Relaxed structures: LaPt3PdB

One point defect at a time was put into LaPt3PdB: B vacancy; Pt-on-B antisite. The perfect cell has 36 atoms. Its lattice was held, and the atoms relaxed.

LaPt3PdB (P-31m), relaxed in r2SCAN (VASP):
{"group": "P-31m", "cell": {"a": 5.49, "c": 7.686}, "sites": [["B", "2d", "1/3", "2/3", 0.5], ["La", "1a", 0, 0, 0], ["La", "1b", 0, 0, 0.5], ["Pd", "2c", "1/3", "2/3", 0], ["Pt", "6k", 0, 0.4998, 0.6997]]}

LaPt3PdB (P-31m), relaxed in PBEsol (VASP):
{"group": "P-31m", "cell": {"a": 5.44, "c": 7.628}, "sites": [["B", "2d", "1/3", "2/3", 0.5], ["La", "1a", 0, 0, 0], ["La", "1b", 0, 0, 0.5], ["Pd", "2c", "1/3", "2/3", 0], ["Pt", "6k", 0, 0.4998, 0.7012]]}

A neutral B vacancy in LaPt3PdB (P-31m), 36-atom cell, relaxed in r2SCAN (VASP):
{"group": "R32", "cell": {"a": 9.509, "c": 23.059}, "sites": [["B", "6c", 0, 0, 0.1663], ["B", "9e", 0, 0.3213, 0.5], ["La", "9d", 0, 0.6685, 0], ["La", "9e", 0, 0.6741, 0.5], ["Pd", "3a", 0, 0, 0], ["Pd", "6c", 0, 0, 0.3319], ["Pd", "9d", 0, 0.3347, 0], ["Pt", "18f", 0.0001, 0.1673, 0.768], ["Pt", "18f", 0.0002, 0.1673, 0.1004], ["Pt", "18f", 0.0003, 0.1636, 0.5684]]}

A neutral B vacancy in LaPt3PdB (P-31m), 36-atom cell, relaxed in PBEsol (VASP):
{"group": "R32", "cell": {"a": 9.423, "c": 22.884}, "sites": [["B", "6c", 0, 0, 0.3338], ["B", "9d", 0, 0.3227, 0], ["La", "9d", 0, 0.6729, 0], ["La", "9e", 0, 0.6685, 0.5], ["Pd", "3b", 0, 0, 0.5], ["Pd", "6c", 0, 0, 0.1678], ["Pd", "9e", 0, 0.3359, 0.5], ["Pt", "18f", 0, 0.1672, 0.5998], ["Pt", "18f", 0.0001, 0.1672, 0.2674], ["Pt", "18f", 0.0002, 0.1634, 0.0682]]}

A neutral Pt-on-B antisite in LaPt3PdB (P-31m), 36-atom cell, relaxed in r2SCAN (VASP):
{"group": "R32", "cell": {"a": 9.509, "c": 23.059}, "sites": [["B", "6c", 0, 0, 0.1692], ["B", "9e", 0, 0.328, 0.5], ["La", "9d", 0, 0.6577, 0], ["La", "9e", 0, 0.6823, 0.5], ["Pd", "3a", 0, 0, 0], ["Pd", "6c", 0, 0, 0.3284], ["Pd", "9d", 0, 0.3, 0], ["Pt", "3b", 0, 0, 0.5], ["Pt", "18f", 0.0009, 0.1777, 0.419], ["Pt", "18f", 0.0036, 0.1671, 0.8966], ["Pt", "18f", 0.0065, 0.1702, 0.7675]]}

A neutral Pt-on-B antisite in LaPt3PdB (P-31m), 36-atom cell, relaxed in PBEsol (VASP):
{"group": "R32", "cell": {"a": 9.423, "c": 22.884}, "sites": [["B", "6c", 0, 0, 0.3309], ["B", "9d", 0, 0.324, 0], ["La", "9d", 0, 0.6805, 0], ["La", "9e", 0, 0.6582, 0.5], ["Pd", "3b", 0, 0, 0.5], ["Pd", "6c", 0, 0, 0.1719], ["Pd", "9e", 0, 0.3013, 0.5], ["Pt", "3a", 0, 0, 0], ["Pt", "18f", 0.0002, 0.1762, 0.9187], ["Pt", "18f", 0.0026, 0.1667, 0.3971], ["Pt", "18f", 0.0056, 0.1703, 0.2672]]}
